Relaxed structures from a DFT study of anatase TiO2 with 2 Zr for Ti in 8 formula units; one quasi-random cell, stress-free

They can include metastable forms, forms that only their symmetry keeps from distorting, and reference structures, such as a clean host or a free molecule. Many lattices were held, and may come from another functional. Learned potentials proposed many of the starting structures, and made any amorphous part.

A crystal, started in the anatase structure (Ti3ZrO8), relaxed in PBEsol with the lattice free:
{"group": "P-1", "cell": {"a": 5.408, "b": 5.408, "c": 9.876, "alpha": 90.04, "beta": 90.23, "gamma": 90.02}, "sites": [["O", "2i", 0.1164, 0.8663, 0.8186], ["O", "2i", 0.1182, 0.3869, 0.9215], ["O", "2i", 0.1219, 0.8727, 0.4194], ["O", "2i", 0.125, 0.3755, 0.3402], ["O", "2i", 0.3646, 0.6165, 0.1816], ["O", "2i", 0.3646, 0.1328, 0.083], ["O", "2i", 0.3737, 0.6236, 0.5806], ["O", "2i", 0.3761, 0.1252, 0.6547], ["Ti", "2i", 0.1168, 0.8658, 0.6178], ["Ti", "2i", 0.1225, 0.3768, 0.1318], ["Ti", "2i", 0.3769, 0.6288, 0.3827], ["Zr", "2i", 0.3729, 0.1283, 0.8679]]}

A crystal, started in the anatase structure (Ti3ZrO8), relaxed in r2SCAN+rVV10 with the lattice free:
{"group": "P-1", "cell": {"a": 5.416, "b": 5.417, "c": 9.861, "alpha": 90.02, "beta": 90.26, "gamma": 90.02}, "sites": [["O", "2i", 0.116, 0.8661, 0.8188], ["O", "2i", 0.1175, 0.3866, 0.9209], ["O", "2i", 0.1219, 0.8728, 0.4191], ["O", "2i", 0.1251, 0.3757, 0.3408], ["O", "2i", 0.3647, 0.6166, 0.1813], ["O", "2i", 0.365, 0.1335, 0.0836], ["O", "2i", 0.3733, 0.6231, 0.581], ["O", "2i", 0.3762, 0.1248, 0.6539], ["Ti", "2i", 0.117, 0.8659, 0.6177], ["Ti", "2i", 0.1227, 0.3771, 0.132], ["Ti", "2i", 0.3764, 0.6285, 0.3827], ["Zr", "2i", 0.3724, 0.1283, 0.8678]]}

A crystal, started in the anatase structure (Ti3ZrO8), relaxed in LDA with the lattice free:
{"group": "P-1", "cell": {"a": 5.365, "b": 5.366, "c": 9.8, "alpha": 90.16, "beta": 90.38, "gamma": 90.05}, "sites": [["O", "2i", 0.1177, 0.8696, 0.8184], ["O", "2i", 0.1218, 0.8724, 0.4192], ["O", "2i", 0.1234, 0.3741, 0.3404], ["O", "2i", 0.1249, 0.3939, 0.922], ["O", "2i", 0.3604, 0.1288, 0.0832], ["O", "2i", 0.3608, 0.6151, 0.1818], ["O", "2i", 0.3741, 0.6236, 0.5811], ["O", "2i", 0.3768, 0.126, 0.6541], ["Ti", "2i", 0.1201, 0.3744, 0.1319], ["Ti", "2i", 0.1229, 0.8719, 0.6177], ["Ti", "2i", 0.3709, 0.6228, 0.3828], ["Zr", "2i", 0.3754, 0.1311, 0.8678]]}
